Relaxed structures from a DFT study of a Si dangling bond (backed by two N and one O) near the interface of Si4O5N2 on Si(001)

They can include metastable forms and reference structures, such as a clean host or a free molecule. Learned potentials proposed many of the starting structures, and made any amorphous part.

A reaction's end (H7N22O54Si154, net moment 1 μB), relaxed in HSE06:
237
Lattice="11.5491 0 0 0 11.5491 0 -0.5436 -0.5228 28.8671" pbc="T T T"
O 10.924 7.275 0.163
O 0.401 11.346 0.329
O 3.31 11.312 0.347
Si 10.31 11.41 0.525
Si 9.31 3.824 0.575
O 5.16 6.025 0.617
Si 4.95 11.243 0.636
Si 2.206 3.558 0.667
Si 4.583 7.533 0.68
Si 5.191 3.285 0.834
Si 9.484 7.438 1.003
Si 2.284 7.577 1.044
Si 1.854 11.345 1.14
Si 9.576 1.781 1.833
O 5.563 8.069 1.864
Si 1.808 5.516 2.048
Si 9.567 9.567 1.975
Si 5.49 1.454 2.14
Si 5.476 5.231 2.054
Si 1.853 1.824 2.245
Si 9.392 5.506 2.231
Si 5.542 9.659 2.304
Si 1.826 9.416 2.398
Si 7.591 1.713 3.271
Si 11.368 1.854 3.426
Si 11.412 5.549 3.44
Si 7.404 5.593 3.426
Si 7.629 9.643 3.4
Si 3.66 5.555 3.526
Si 11.347 9.446 3.531
Si 3.71 1.718 3.643
Si 3.698 9.561 3.755
Si 7.507 3.639 4.744
Si 7.509 7.601 4.712
Si 7.594 -0.073 4.826
Si 11.365 7.488 4.824
Si 11.373 11.442 4.794
Si 3.712 3.679 4.929
Si 11.388 3.696 4.873
Si 3.708 7.508 4.888
Si 3.652 11.443 5.065
Si 9.416 7.524 6.146
Si 9.487 -0.112 6.201
Si 1.757 3.676 6.247
Si 5.657 3.664 6.227
Si 9.423 3.692 6.172
Si 1.744 7.527 6.197
Si 5.653 7.549 6.194
Si 5.67 11.419 6.23
Si 1.676 11.429 6.263
Si 9.428 5.622 7.548
Si 1.718 9.469 7.542
Si 9.454 9.472 7.516
Si 1.734 1.775 7.621
Si 5.638 1.759 7.602
Si 9.465 1.786 7.579
Si 1.756 5.622 7.587
Si 5.66 5.62 7.56
Si 5.629 9.476 7.559
Si 3.69 1.747 8.927
Si 3.709 5.628 8.922
Si 11.364 5.626 8.932
Si 3.659 9.491 8.875
Si 7.55 9.485 8.916
Si 11.367 9.481 8.909
Si 7.548 1.753 8.951
Si 11.374 1.774 8.966
Si 7.544 5.625 8.956
Si -0.164 -0.167 10.317
Si 3.671 -0.174 10.289
Si 7.536 -0.166 10.326
Si -0.164 3.692 10.299
Si 3.696 3.672 10.264
Si 7.533 3.677 10.28
Si -0.163 7.583 10.276
Si 3.671 7.593 10.258
Si 7.543 7.579 10.285
Si 9.448 3.641 11.62
Si 1.783 3.656 11.638
Si 5.609 3.679 11.631
Si 9.474 7.605 11.632
Si 5.593 7.658 11.611
Si 1.774 -0.175 11.691
Si 5.576 -0.165 11.666
Si 9.468 -0.159 11.688
Si 1.758 7.557 11.657
Si 9.494 5.612 12.842
Si 5.548 5.69 12.843
Si 5.574 1.754 13.018
Si 1.767 5.585 12.963
Si 1.758 1.754 13.06
Si 9.455 1.758 13.058
Si 1.813 9.458 13.083
Si 5.627 9.519 13.115
Si 9.459 9.491 13.08
Si 7.526 5.772 14.035
Si -0.201 5.438 14.249
Si 3.708 5.668 14.306
Si -0.172 1.71 14.441
Si 7.492 1.721 14.382
Si 3.685 1.809 14.437
Si -0.142 9.417 14.403
Si 3.723 9.453 14.529
Si 7.566 9.622 14.519
Si 7.341 3.859 15.281
Si -0.114 7.359 15.532
Si 7.541 7.539 15.584
Si 3.622 3.806 15.742
Si -0.175 -0.234 15.808
Si 3.742 -0.104 15.816
Si -0.255 3.615 15.833
Si 3.751 7.463 15.868
Si 7.627 -0.015 16.059
Si 9.074 3.858 16.749
Si 5.634 4.442 16.792
Si 9.494 7.072 16.774
Si 5.797 6.792 16.947
Si 1.702 6.87 16.923
Si 1.755 0.185 17.022
H 1.738 1.685 17.015
Si 1.714 4.367 17.061
Si 5.581 -0.04 17.316
N 9.299 5.422 17.419
Si 9.689 -0.04 17.477
O 8.303 2.752 17.767
O 1.403 7.83 18.229
O 5.365 10.115 18.213
O 6.045 3.944 18.336
N 5.651 1.343 18.429
N 9.768 7.631 18.409
O 9.48 10.228 18.45
O 10.247 1.108 18.54
O 1.987 3.707 18.547
O 6.304 6.974 18.502
Si 6.905 2.592 18.6
Si 9.705 6.009 18.953
Si 1.853 -0.053 19.358
Si 9.395 8.937 19.417
O 11.135 5.452 19.468
N 3.566 -0.103 19.614
O 3.429 8.668 19.572
Si 4.435 9.943 19.557
Si 1.824 8.369 19.686
Si 4.544 1.321 19.793
N 1.052 1.485 19.946
Si 7.15 7.068 19.884
Si 10.878 1.312 20.04
Si 1.927 3.038 20.026
N 7.81 8.67 20.017
N 1.201 9.986 20.046
O 7.411 2.307 20.1
N 8.493 5.931 20.132
N 3.485 2.519 20.571
O 1.367 7.101 20.679
O 10.389 9.023 20.748
O 7.563 -0.304 20.83
Si 0.452 5.706 20.82
O 5.422 9.709 20.814
O 10.627 -0.018 20.911
O 10.156 2.478 20.91
H 6.15 6.845 20.93
O 1.329 4.296 20.966
Si 7.023 9.741 21.077
Si 7.051 1.186 21.235
Si -0.083 10.183 21.177
N 5.372 1.163 21.34
Si 9.024 5.649 21.737
N 10.758 5.881 22.035
H 2.908 0.516 22.087
Si 3.885 1.608 22.074
H 5.321 4.563 22.141
O 8.652 4.154 22.22
Si 9.26 2.665 22.271
O 7.991 1.664 22.457
O 8.094 6.685 22.566
O 7.317 9.258 22.607
O 0.558 10.356 22.667
Si 7.227 7.809 23.325
O 5.64 7.428 23.378
O 3.961 2.034 23.646
O 10.166 2.432 23.578
H 1.264 4.739 23.731
Si 10.963 6.165 23.726
O 10.802 7.745 24.088
Si 1.017 10.88 24.159
H 7.079 4.378 24.347
N 0.858 5.456 24.314
O 2.516 -0.062 24.369
O 3.236 8.079 24.352
O 9.646 5.54 24.455
O 0.051 0.536 24.616
Si 4.716 7.506 24.703
Si 3.592 1.035 24.917
N 7.83 7.746 24.927
Si 10.493 1.652 24.95
N 0.89 9.477 25.129
N 7.12 4.947 25.18
Si 8.388 6.089 25.32
O 4.915 0.255 25.428
O 4.62 6.023 25.386
Si 10.918 8.749 25.361
O 9.795 9.9 25.471
O 9.222 0.906 25.622
Si 2.203 8.488 25.553
N 5.38 8.614 25.84
O 11.021 2.759 25.99
Si 1.35 5.537 25.967
Si 7.061 8.827 26.048
N 7.276 10.548 26.045
O 3.053 1.953 26.134
Si 5.749 5.141 26.18
O 1.815 7.062 26.22
Si 8.906 11.007 26.271
O 2.481 4.461 26.392
Si 5.928 -0.09 26.665
O 10.907 7.902 26.731
O 2.961 9.358 26.67
N 5.107 3.674 26.807
N 8.882 6.161 26.941
Si 3.412 3.287 27.018
N 0.006 5.24 27.007
Si 4.455 9.092 27.192
O 6.472 1.292 27.311
Si -0.393 3.601 27.354
O 6.312 6.024 27.431
Si 10.47 6.501 27.428
O 7.46 8.374 27.56
Si 6.077 2.745 27.941
Si 7.642 6.792 27.95
N 5.097 10.532 27.894
O 9.228 11.008 27.863
O 0.717 2.836 28.229
O 9.88 3.577 28.31
O 4.38 7.891 28.252
O 7.43 3.416 28.509
H 1.224 7.282 28.552
N 3.193 2.99 28.733
